Relaxed structures: Mg2PtSn

Films of Mg2PtSn with (0001) faces were cut to different thicknesses. Each has the bulk's composition, and bare surfaces. Indices refer to the conventional cell of the ordered crystal (P63/mmc). The in-plane lattice was held at the bulk's, and all atoms relaxed.

The (0001) surface of Mg2PtSn (P63/mmc), 4.2 Å film, relaxed in r2SCAN:
4
Lattice="4.6126 0 0 -2.3063 3.9946 0 0 0 15.935" pbc="T T F"
Mg 2.306 1.332 6.577
Sn 0 0 7.968
Pt 0 2.663 7.968
Mg 2.306 1.332 9.358

The (0001) surface of Mg2PtSn (P63/mmc), 4.2 Å film, relaxed in PBEsol:
4
Lattice="4.603 0 0 -2.3015 3.9863 0 0 0 15.935" pbc="T T F"
Mg 2.301 1.329 6.572
Sn 0 0 7.968
Pt 0 2.658 7.968
Mg 2.301 1.329 9.364

The (0001) surface of Mg2PtSn (P63/mmc), 8.4 Å film, relaxed in r2SCAN:
8
Lattice="4.6126 0 0 -2.3063 3.9946 0 0 0 20.1496" pbc="T T F"
Mg 2.306 1.332 6.576
Sn 0 0 7.719
Pt 0 2.663 8.06
Mg 2.306 1.332 9.419
Mg 0 2.663 10.731
Pt 2.306 1.332 12.09
Sn 0 0 12.431
Mg 0 2.663 13.573

The (0001) surface of Mg2PtSn (P63/mmc), 8.4 Å film, relaxed in PBEsol:
8
Lattice="4.603 0 0 -2.3015 3.9863 0 0 0 20.1496" pbc="T T F"
Mg 2.301 1.329 6.615
Sn 0 0 7.864
Pt 0 2.658 8.011
Mg 2.301 1.329 9.459
Mg 0 2.658 10.69
Pt 2.301 1.329 12.139
Sn 0 0 12.286
Mg 0 2.658 13.534

The (0001) surface of Mg2PtSn (P63/mmc), 16.9 Å film, relaxed in r2SCAN:
16
Lattice="4.6126 0 0 -2.3063 3.9946 0 0 0 28.5788" pbc="T T F"
Mg 2.306 1.332 6.568
Sn 0 0 7.726
Pt 0 2.663 8.041
Mg 2.306 1.332 9.412
Mg 0 2.663 10.725
Pt 2.306 1.332 12.151
Sn 0 0 12.256
Mg 0 2.663 13.665
Mg 2.306 1.332 14.913
Sn 0 0 16.323
Pt 0 2.663 16.428
Mg 2.306 1.332 17.854
Mg 0 2.663 19.167
Pt 2.306 1.332 20.537
Sn 0 0 20.853
Mg 0 2.663 22.011

The (0001) surface of Mg2PtSn (P63/mmc), 16.9 Å film, relaxed in PBEsol:
16
Lattice="4.603 0 0 -2.3015 3.9863 0 0 0 28.5788" pbc="T T F"
Mg 2.301 1.329 6.61
Sn 0 0 7.875
Pt 0 2.658 8.007
Mg 2.301 1.329 9.462
Mg 0 2.658 10.714
Sn 0 0 12.184
Pt 2.301 1.329 12.183
Mg 0 2.658 13.652
Mg 2.301 1.329 14.926
Sn 0 0 16.395
Pt 0 2.658 16.396
Mg 2.301 1.329 17.865
Mg 0 2.658 19.116
Pt 2.301 1.329 20.572
Sn 0 0 20.704
Mg 0 2.658 21.968
